Relaxed crystal structures

Li2PdH2 (I4/mmm), relaxed in r2SCAN+rVV10:
{"group": "I4/mmm", "cell": {"a": 3.069, "c": 10.239}, "sites": [["Li", "4e", 0, 0, 0.3537], ["Pd", "2a", 0, 0, 0], ["H", "4e", 0, 0, 0.1631]]}

Ru2Al3 (I4/mmm), relaxed in r2SCAN+rVV10:
{"group": "I4/mmm", "cell": {"a": 3.071, "c": 14.256}, "sites": [["Ru", "4e", 0, 0, 0.3943], ["Al", "2a", 0, 0, 0], ["Al", "4e", 0, 0, 0.1939]]}

Os2Al3 (I4/mmm), relaxed in r2SCAN+rVV10:
{"group": "I4/mmm", "cell": {"a": 3.099, "c": 14.143}, "sites": [["Os", "4e", 0, 0, 0.3934], ["Al", "2a", 0, 0, 0], ["Al", "4e", 0, 0, 0.1959]]}

Ca2CdN2 (I4/mmm), relaxed in r2SCAN+rVV10:
{"group": "I4/mmm", "cell": {"a": 3.554, "c": 13.399}, "sites": [["Ca", "4e", 0, 0, 0.3308], ["Cd", "2a", 0, 0, 0], ["N", "4e", 0, 0, 0.1529]]}

Sc2BC2 (I4/mmm), relaxed in r2SCAN+rVV10:
{"group": "I4/mmm", "cell": {"a": 3.325, "c": 10.64}, "sites": [["Sc", "4e", 0, 0, 0.3479], ["B", "2a", 0, 0, 0], ["C", "4e", 0, 0, 0.1389]]}

Hf2Pt3 (I4/mmm), relaxed in r2SCAN+rVV10:
{"group": "I4/mmm", "cell": {"a": 3.45, "c": 14.629}, "sites": [["Hf", "4e", 0, 0, 0.3892], ["Pt", "2a", 0, 0, 0], ["Pt", "4e", 0, 0, 0.1949]]}

Sr2PtN2 (I4/mmm), relaxed in r2SCAN+rVV10:
{"group": "I4/mmm", "cell": {"a": 3.836, "c": 12.777}, "sites": [["Sr", "4e", 0, 0, 0.3518], ["Pt", "2a", 0, 0, 0], ["N", "4e", 0, 0, 0.1497]]}
